Relaxed crystal structures

CaGa2O4 (Pnma), relaxed in r2SCAN+rVV10:
{"group": "Pnma", "cell": {"a": 9.092, "b": 2.981, "c": 10.548}, "sites": [["Ca", "4c", 0.2427, 0.25, 0.1547], ["Ga", "4c", 0.065, 0.25, 0.3885], ["Ga", "4c", 0.082, 0.25, 0.8957], ["O", "4c", 0.0821, 0.25, 0.5724], ["O", "4c", 0.2953, 0.25, 0.8387], ["O", "4c", 0.3818, 0.25, 0.5223], ["O", "4c", 0.4738, 0.25, 0.2834]]}

BaTb2O4 (Pnma), relaxed in r2SCAN+rVV10:
{"group": "Pnma", "cell": {"a": 10.397, "b": 3.468, "c": 12.124}, "sites": [["Ba", "4c", 0.2477, 0.25, 0.1488], ["Tb", "4c", 0.0759, 0.25, 0.3892], ["Tb", "4c", 0.0771, 0.25, 0.8901], ["O", "4c", 0.0704, 0.25, 0.575], ["O", "4c", 0.2894, 0.25, 0.8385], ["O", "4c", 0.3824, 0.25, 0.518], ["O", "4c", 0.4828, 0.25, 0.2826]]}

Tl2SrO4 (Pnma), relaxed in r2SCAN+rVV10:
{"group": "Pnma", "cell": {"a": 10.019, "b": 3.421, "c": 11.734}, "sites": [["Tl", "4c", 0.0783, 0.25, 0.3913], ["Tl", "4c", 0.0782, 0.25, 0.8914], ["Sr", "4c", 0.2464, 0.25, 0.1514], ["O", "4c", 0.0858, 0.25, 0.5754], ["O", "4c", 0.2879, 0.25, 0.8201], ["O", "4c", 0.3734, 0.25, 0.5225], ["O", "4c", 0.483, 0.25, 0.2794]]}

CaCo2O4 (Pnma), relaxed in r2SCAN+rVV10:
{"group": "Pnma", "cell": {"a": 8.73, "b": 2.893, "c": 10.215}, "sites": [["Ca", "4c", 0.2385, 0.25, 0.1637], ["Co", "4c", 0.0562, 0.25, 0.3882], ["Co", "4c", 0.0846, 0.25, 0.9023], ["O", "4c", 0.0807, 0.25, 0.5721], ["O", "4c", 0.3023, 0.25, 0.845], ["O", "4c", 0.3856, 0.25, 0.5235], ["O", "4c", 0.4684, 0.25, 0.2878]]}

ZnCo2O4 (Fd-3m), relaxed in r2SCAN+rVV10:
{"group": "Fd-3m", "origin": 2, "cell": {"a": 8.044}, "sites": [["Zn", "8a", 0.125, 0.125, 0.125], ["Co", "16d", 0.5, 0.5, 0.5], ["O", "32e", 0.264, 0.264, 0.264]]}

SrDy2O4 (Pnma), relaxed in r2SCAN+rVV10:
{"group": "Pnma", "cell": {"a": 10.009, "b": 3.403, "c": 11.874}, "sites": [["Sr", "4c", 0.2483, 0.25, 0.1499], ["Dy", "4c", 0.0761, 0.25, 0.8888], ["Dy", "4c", 0.0791, 0.25, 0.3886], ["O", "4c", 0.0738, 0.25, 0.5782], ["O", "4c", 0.2875, 0.25, 0.8238], ["O", "4c", 0.3727, 0.25, 0.5192], ["O", "4c", 0.4866, 0.25, 0.2834]]}
